Relaxed structures: Pm-3m KNiF3(100) on Fd-3m Si(110)

2 cells of KNiF3(100) on 3 of Si(110), with [011] along [001]; the film is strained by +2.5% and −3.4% in the plane and +0.4% along its normal. The learned potential PET-MAD placed the film on the substrate, for up to three pairs of terminations. DFT then relaxed up to 6 Å on each side of the interface, with the rest of the substrate held and the rest of the film rigid, and the same atoms of each slab alone.

The interface (60 F, 6 H, 20 K, 20 Ni and 72 Si atoms), relaxed in r2SCAN+rVV10:
178
Lattice="0 5.431 0 -11.5209 0 0 0 0 56" pbc="T T F"
H -11.513 2.223 6.502
H -7.673 2.223 6.502
H -3.832 2.223 6.502
H -9.589 4.58 6.502
H -5.749 4.58 6.502
H -1.909 4.58 6.502
Si -9.593 0.02 7.717
Si -5.753 0.02 7.717
Si -1.913 0.02 7.717
Si -11.513 1.355 7.718
Si -7.672 1.355 7.718
Si -3.832 1.355 7.718
Si -11.515 2.723 9.618
Si -7.675 2.723 9.618
Si -3.834 2.723 9.618
Si -9.594 4.077 9.616
Si -5.754 4.077 9.616
Si -1.914 4.077 9.616
Si -9.599 0.004 11.532
Si -5.758 0.004 11.532
Si -1.918 0.004 11.532
Si -11.517 1.359 11.53
Si -7.677 1.359 11.53
Si -3.836 1.359 11.53
Si -7.681 2.716 13.445
Si -3.84 2.716 13.445
Si 0 2.716 13.445
Si -9.601 4.073 13.445
Si -5.76 4.073 13.445
Si -1.92 4.073 13.445
Si -9.601 0 15.365
Si -5.76 0 15.365
Si -1.92 0 15.365
Si -7.681 1.358 15.365
Si -3.84 1.358 15.365
Si 0 1.358 15.365
Si -7.681 2.716 17.285
Si -3.84 2.716 17.285
Si 0 2.716 17.285
Si -9.601 4.073 17.285
Si -5.76 4.073 17.285
Si -1.92 4.073 17.285
Si -9.601 0 19.205
Si -5.76 0 19.205
Si -1.92 0 19.205
Si -7.681 1.358 19.205
Si -3.84 1.358 19.205
Si 0 1.358 19.205
Si -7.681 2.716 21.125
Si -3.84 2.716 21.125
Si 0 2.716 21.125
Si -9.601 4.073 21.125
Si -5.76 4.073 21.125
Si -1.92 4.073 21.125
Si -9.601 0 23.046
Si -5.76 0 23.046
Si -1.92 0 23.046
Si -7.681 1.358 23.046
Si -3.84 1.358 23.046
Si 0 1.358 23.046
Si -7.696 2.66 25.008
Si -3.842 2.655 25.011
Si 0 2.683 24.974
Si -9.599 4.04 24.99
Si -5.758 4.017 24.958
Si -1.942 4.033 24.975
Si -0.003 1.252 26.84
Si -7.684 1.225 26.917
Si -5.754 5.343 26.878
Si -1.925 5.357 26.923
Si -3.858 1.307 26.995
Si -9.627 5.288 27.005
Si -9.71 3.609 28.734
Si -7.585 2.652 28.773
Si -3.944 2.856 28.804
Si -1.834 3.849 28.756
Si -0.105 2.251 28.927
Si -5.856 4.238 28.936
F -7.56 1.779 30.215
F -1.832 4.73 30.195
Ni -0.361 0.71 30.843
Ni -6.172 5.333 31.035
Ni -3.581 2.693 31.197
Ni -9.353 3.3 31.161
F -4.847 1.284 31.312
F -1.948 1.758 31.272
F -10.821 4.531 31.275
F -7.915 4.52 31.283
F -10.418 1.745 31.541
F -4.85 4.034 31.638
F -6.428 0.19 33.18
F -0.676 0.2 33.221
F -3.295 2.823 33.233
F -9.04 2.976 33.22
K -3.382 0.13 33.302
K -9.231 0.223 33.328
K -6.357 2.83 33.329
K -0.542 2.927 33.308
Ni -6.318 0.138 35.202
Ni -0.563 0.156 35.207
F -10.637 1.528 35.212
F -4.867 1.483 35.204
Ni -3.426 2.848 35.23
Ni -9.183 2.877 35.226
F -10.624 4.236 35.216
F -4.88 4.199 35.19
F -7.762 1.496 35.263
F -2.003 1.494 35.297
F -7.738 4.213 35.285
F -1.99 4.207 35.267
K -9.193 0.139 37.22
F -6.313 0.139 37.22
K -3.433 0.139 37.22
F -0.553 0.139 37.22
F -9.193 2.855 37.22
K -6.313 2.855 37.22
F -3.433 2.855 37.22
K -0.553 2.855 37.22
Ni -6.313 0.139 39.216
Ni -0.553 0.139 39.216
F -10.633 1.497 39.216
F -7.753 1.497 39.216
F -4.873 1.497 39.216
F -1.993 1.497 39.216
Ni -9.193 2.855 39.216
Ni -3.433 2.855 39.216
F -10.633 4.213 39.216
F -7.753 4.213 39.216
F -4.873 4.213 39.216
F -1.993 4.213 39.216
K -9.193 0.139 41.212
F -6.313 0.139 41.212
K -3.433 0.139 41.212
F -0.553 0.139 41.212
F -9.193 2.855 41.212
K -6.313 2.855 41.212
F -3.433 2.855 41.212
K -0.553 2.855 41.212
Ni -6.313 0.139 43.208
Ni -0.553 0.139 43.208
F -10.633 1.497 43.208
F -7.753 1.497 43.208
F -4.873 1.497 43.208
F -1.993 1.497 43.208
Ni -9.193 2.855 43.208
Ni -3.433 2.855 43.208
F -10.633 4.213 43.208
F -7.753 4.213 43.208
F -4.873 4.213 43.208
F -1.993 4.213 43.208
K -9.197 0.14 45.179
F -6.314 0.14 45.191
K -3.437 0.14 45.179
F -0.554 0.14 45.191
F -9.195 2.856 45.192
K -6.315 2.856 45.177
F -3.434 2.856 45.192
K -0.555 2.856 45.177
Ni -6.313 0.141 47.183
Ni -0.552 0.141 47.183
F -10.634 1.498 47.166
F -7.755 1.496 47.167
F -4.874 1.498 47.166
F -1.995 1.496 47.167
Ni -9.194 2.857 47.184
Ni -3.433 2.857 47.184
F -10.634 4.214 47.168
F -7.752 4.213 47.166
F -4.873 4.214 47.168
F -1.992 4.213 47.166
K -9.188 0.144 49.083
K -3.428 0.144 49.083
K -6.311 2.858 49.081
K -0.551 2.858 49.081
F -6.317 0.142 49.159
F -0.557 0.142 49.159
F -9.195 2.857 49.161
F -3.435 2.857 49.161

The strained slab of Pm-3m KNiF3(100) alone (60 F, 20 K and 20 Ni atoms), relaxed in r2SCAN+rVV10:
100
Lattice="0 5.431 0 -11.5209 0 0 0 0 32" pbc="T T F"
F -10.637 1.288 7.041
F -7.757 1.287 7.039
F -4.877 1.288 7.04
F -1.997 1.287 7.039
F -10.637 4.003 7.039
F -7.757 4.003 7.038
F -4.877 4.002 7.039
F -1.997 4.003 7.039
Ni -9.197 2.645 7.102
Ni -3.437 2.645 7.102
Ni -6.317 5.36 7.102
Ni -0.557 5.361 7.102
K -6.318 2.644 9
K -0.557 2.645 9
K -9.197 5.361 9
K -3.436 5.36 8.998
F -9.198 2.646 9.058
F -3.438 2.645 9.058
F -6.319 5.359 9.058
F -0.558 5.36 9.058
F -10.64 1.287 11.043
F -7.759 1.286 11.043
F -4.879 1.286 11.043
F -1.999 1.286 11.043
Ni -9.199 2.644 11.048
Ni -3.439 2.644 11.048
F -10.639 4.002 11.043
F -7.759 4.002 11.044
F -4.879 4.001 11.043
F -1.999 4.002 11.043
Ni -6.319 5.359 11.048
Ni -0.559 5.359 11.048
F -9.2 2.643 13.035
K -6.32 2.643 13.035
F -3.44 2.643 13.035
K -0.56 2.643 13.035
K -9.2 5.359 13.035
F -6.32 5.359 13.035
K -3.44 5.359 13.035
F -0.56 5.359 13.035
F -10.64 1.285 15.031
F -7.76 1.285 15.031
F -4.88 1.285 15.031
F -2 1.285 15.031
Ni -9.2 2.643 15.031
Ni -3.44 2.643 15.031
F -10.64 4.001 15.031
F -7.76 4.001 15.031
F -4.88 4.001 15.031
F -2 4.001 15.031
Ni -6.32 5.359 15.031
Ni -0.56 5.359 15.031
F -9.2 2.643 17.027
K -6.32 2.643 17.027
F -3.44 2.643 17.027
K -0.56 2.643 17.027
K -9.2 5.359 17.027
F -6.32 5.359 17.027
K -3.44 5.359 17.027
F -0.56 5.359 17.027
F -10.64 1.285 19.023
F -7.76 1.285 19.023
F -4.88 1.285 19.023
F -2 1.285 19.023
Ni -9.2 2.643 19.023
Ni -3.44 2.643 19.023
F -10.64 4.001 19.023
F -7.76 4.001 19.023
F -4.88 4.001 19.023
F -2 4.001 19.023
Ni -6.32 5.359 19.023
Ni -0.56 5.359 19.023
F -9.202 2.644 21.006
K -6.322 2.644 20.992
F -3.441 2.644 21.006
K -0.562 2.644 20.992
K -9.204 5.359 20.994
F -6.321 5.36 21.005
K -3.443 5.359 20.994
F -0.561 5.36 21.005
F -10.641 1.287 22.981
F -7.762 1.284 22.981
F -4.881 1.287 22.981
F -2.002 1.284 22.981
Ni -9.201 2.645 22.998
Ni -3.44 2.645 22.998
F -10.64 4.002 22.982
F -7.759 4.002 22.98
F -4.88 4.002 22.982
F -1.999 4.002 22.98
Ni -6.32 5.36 22.997
Ni -0.559 5.36 22.997
K -6.318 2.646 24.895
K -0.557 2.646 24.895
K -9.195 5.364 24.897
K -3.435 5.364 24.897
F -9.202 2.645 24.976
F -3.441 2.645 24.976
F -6.324 5.362 24.974
F -0.564 5.362 24.974

The interface (60 F, 6 H, 20 K, 20 Ni and 72 Si atoms), relaxed in r2SCAN+rVV10:
178
Lattice="0 5.431 0 -11.5209 0 0 0 0 57.6" pbc="T T F"
H -11.513 2.223 6.912
H -7.673 2.223 6.912
H -3.832 2.223 6.912
H -9.589 4.58 6.912
H -5.749 4.58 6.912
H -1.909 4.58 6.912
Si -9.593 0.02 8.128
Si -5.753 0.02 8.128
Si -1.913 0.02 8.128
Si -11.513 1.355 8.129
Si -7.672 1.355 8.129
Si -3.832 1.355 8.129
Si -11.515 2.723 10.028
Si -7.675 2.723 10.028
Si -3.834 2.723 10.028
Si -9.594 4.077 10.027
Si -5.754 4.077 10.027
Si -1.914 4.077 10.027
Si -9.599 0.004 11.942
Si -5.758 0.004 11.942
Si -1.918 0.004 11.942
Si -11.517 1.359 11.941
Si -7.677 1.359 11.941
Si -3.836 1.359 11.941
Si -7.681 2.716 13.855
Si -3.84 2.716 13.855
Si 0 2.716 13.855
Si -9.601 4.073 13.855
Si -5.76 4.073 13.855
Si -1.92 4.073 13.855
Si -9.601 0 15.775
Si -5.76 0 15.775
Si -1.92 0 15.775
Si -7.681 1.358 15.775
Si -3.84 1.358 15.775
Si 0 1.358 15.775
Si -7.681 2.716 17.695
Si -3.84 2.716 17.695
Si 0 2.716 17.695
Si -9.601 4.073 17.695
Si -5.76 4.073 17.695
Si -1.92 4.073 17.695
Si -9.601 0 19.616
Si -5.76 0 19.616
Si -1.92 0 19.616
Si -7.681 1.358 19.616
Si -3.84 1.358 19.616
Si 0 1.358 19.616
Si -7.681 2.716 21.536
Si -3.84 2.716 21.536
Si 0 2.716 21.536
Si -9.601 4.073 21.536
Si -5.76 4.073 21.536
Si -1.92 4.073 21.536
Si -9.601 0 23.456
Si -5.76 0 23.456
Si -1.92 0 23.456
Si -7.681 1.358 23.456
Si -3.84 1.358 23.456
Si 0 1.358 23.456
Si -7.684 2.74 25.384
Si -3.847 2.695 25.395
Si 0.001 2.696 25.394
Si -1.924 4.047 25.383
Si -9.607 4.091 25.394
Si -5.76 4.091 25.394
Si -9.562 0.067 27.317
Si -5.809 0.067 27.317
Si -3.8 1.29 27.32
Si -0.051 1.29 27.317
Si -7.686 1.499 27.376
Si -1.926 5.288 27.374
Si -3.723 3.018 28.873
Si -0.127 3.01 28.879
Si -9.486 3.754 28.851
Si -5.885 3.764 28.862
Si -7.684 2.459 29.588
Si -1.924 4.333 29.585
F -10.58 0.704 32.708
F -4.817 0.704 32.708
F -7.702 3.429 32.705
F -1.942 3.407 32.708
K -7.701 0.701 32.811
K -1.942 0.704 32.807
K -10.582 3.419 32.819
K -4.818 3.42 32.819
Ni -10.581 0.703 34.687
Ni -4.82 0.704 34.688
F -9.14 2.062 34.719
F -6.261 2.061 34.717
F -3.381 2.062 34.724
F -0.499 2.061 34.721
Ni -7.7 3.42 34.689
Ni -1.94 3.418 34.691
F -9.141 4.776 34.721
F -6.259 4.776 34.719
F -3.379 4.777 34.72
F -0.5 4.776 34.718
F -10.58 0.703 36.698
K -7.7 0.704 36.713
F -4.822 0.704 36.698
K -1.939 0.704 36.713
K -10.579 3.419 36.715
F -7.699 3.419 36.698
K -4.821 3.419 36.714
F -1.939 3.42 36.699
Ni -10.58 0.704 38.694
Ni -4.82 0.704 38.694
F -9.14 2.062 38.694
F -6.26 2.062 38.694
F -3.38 2.062 38.694
F -0.499 2.062 38.694
Ni -7.7 3.419 38.694
Ni -1.94 3.419 38.694
F -9.14 4.777 38.694
F -6.26 4.777 38.694
F -3.38 4.777 38.694
F -0.499 4.777 38.694
F -10.58 0.704 40.69
K -7.7 0.704 40.69
F -4.82 0.704 40.69
K -1.94 0.704 40.69
K -10.58 3.419 40.69
F -7.7 3.419 40.69
K -4.82 3.419 40.69
F -1.94 3.419 40.69
Ni -10.58 0.704 42.686
Ni -4.82 0.704 42.686
F -9.14 2.062 42.686
F -6.26 2.062 42.686
F -3.38 2.062 42.686
F -0.499 2.062 42.686
Ni -7.7 3.419 42.686
Ni -1.94 3.419 42.686
F -9.14 4.777 42.686
F -6.26 4.777 42.686
F -3.38 4.777 42.686
F -0.499 4.777 42.686
F -10.58 0.704 44.682
K -7.7 0.704 44.682
F -4.82 0.704 44.682
K -1.94 0.704 44.682
K -10.58 3.419 44.682
F -7.7 3.419 44.682
K -4.82 3.419 44.682
F -1.94 3.419 44.682
Ni -10.579 0.704 46.658
Ni -4.819 0.704 46.658
F -9.14 2.062 46.667
F -6.26 2.061 46.668
F -3.38 2.062 46.667
F -0.499 2.061 46.668
Ni -7.7 3.42 46.658
Ni -1.94 3.42 46.658
F -9.141 4.777 46.668
F -6.26 4.777 46.668
F -3.38 4.777 46.668
F -0.499 4.777 46.668
F -10.582 0.706 48.638
F -4.822 0.706 48.638
F -7.7 3.421 48.638
F -1.94 3.421 48.638
K -7.698 0.706 48.695
K -1.937 0.706 48.695
K -10.578 3.423 48.693
K -4.817 3.423 48.693
Ni -10.58 0.707 50.577
Ni -4.819 0.707 50.577
Ni -7.701 3.422 50.577
Ni -1.941 3.422 50.577
F -9.141 2.065 50.688
F -6.261 2.064 50.69
F -3.38 2.065 50.688
F -0.5 2.064 50.69
F -9.142 4.78 50.69
F -6.26 4.778 50.687
F -3.382 4.78 50.69
F -0.499 4.778 50.687

The strained slab of Pm-3m KNiF3(100) alone (60 F, 20 K and 20 Ni atoms), relaxed in r2SCAN+rVV10:
100
Lattice="0 5.431 0 -11.5209 0 0 0 0 32" pbc="T T F"
F -10.583 0.707 7.004
F -4.822 0.707 7.004
F -7.702 3.423 7.004
F -1.942 3.423 7.004
K -7.701 0.707 7.126
K -1.941 0.707 7.126
K -10.582 3.423 7.126
K -4.821 3.423 7.126
Ni -10.582 0.706 8.985
Ni -4.821 0.706 8.985
F -9.141 2.064 9.012
F -6.261 2.064 9.011
F -3.381 2.064 9.012
F -0.501 2.064 9.011
Ni -7.702 3.422 8.985
Ni -1.941 3.422 8.985
F -9.142 4.78 9.011
F -6.261 4.779 9.012
F -3.381 4.78 9.011
F -0.501 4.779 9.012
F -10.581 0.706 10.99
K -7.7 0.706 11.008
F -4.821 0.706 10.99
K -1.94 0.706 11.008
K -10.58 3.421 11.008
F -7.701 3.421 10.99
K -4.82 3.421 11.008
F -1.94 3.421 10.99
Ni -10.579 0.704 12.98
Ni -4.819 0.704 12.98
F -9.139 2.062 12.98
F -6.259 2.062 12.98
F -3.379 2.062 12.98
F -0.499 2.062 12.98
Ni -7.699 3.42 12.98
Ni -1.939 3.42 12.98
F -9.139 4.778 12.98
F -6.259 4.778 12.98
F -3.379 4.778 12.98
F -0.499 4.778 12.98
F -10.579 0.704 14.976
K -7.699 0.704 14.976
F -4.819 0.704 14.976
K -1.939 0.704 14.976
K -10.579 3.42 14.976
F -7.699 3.42 14.976
K -4.819 3.42 14.976
F -1.939 3.42 14.976
Ni -10.579 0.704 16.972
Ni -4.819 0.704 16.972
F -9.139 2.062 16.972
F -6.259 2.062 16.972
F -3.379 2.062 16.972
F -0.499 2.062 16.972
Ni -7.699 3.42 16.972
Ni -1.939 3.42 16.972
F -9.139 4.778 16.972
F -6.259 4.778 16.972
F -3.379 4.778 16.972
F -0.499 4.778 16.972
F -10.579 0.704 18.968
K -7.699 0.704 18.968
F -4.819 0.704 18.968
K -1.939 0.704 18.968
K -10.579 3.42 18.968
F -7.699 3.42 18.968
K -4.819 3.42 18.968
F -1.939 3.42 18.968
Ni -10.578 0.705 20.944
Ni -4.818 0.705 20.944
Ni -7.699 3.42 20.944
Ni -1.939 3.42 20.944
F -9.139 2.063 20.952
F -6.259 2.062 20.954
F -3.379 2.063 20.952
F -0.499 2.062 20.954
F -9.14 4.778 20.954
F -6.259 4.778 20.953
F -3.379 4.778 20.954
F -0.498 4.778 20.953
F -10.581 0.706 22.924
F -4.821 0.706 22.924
F -7.699 3.421 22.924
F -1.939 3.421 22.924
K -7.697 0.706 22.981
K -1.936 0.706 22.981
K -10.577 3.424 22.979
K -4.816 3.424 22.979
Ni -10.579 0.708 24.863
Ni -4.818 0.708 24.863
Ni -7.7 3.422 24.863
Ni -1.94 3.422 24.863
F -9.14 2.065 24.974
F -6.26 2.065 24.975
F -3.379 2.065 24.974
F -0.5 2.065 24.975
F -9.142 4.78 24.975
F -6.259 4.779 24.973
F -3.381 4.78 24.975
F -0.498 4.779 24.973
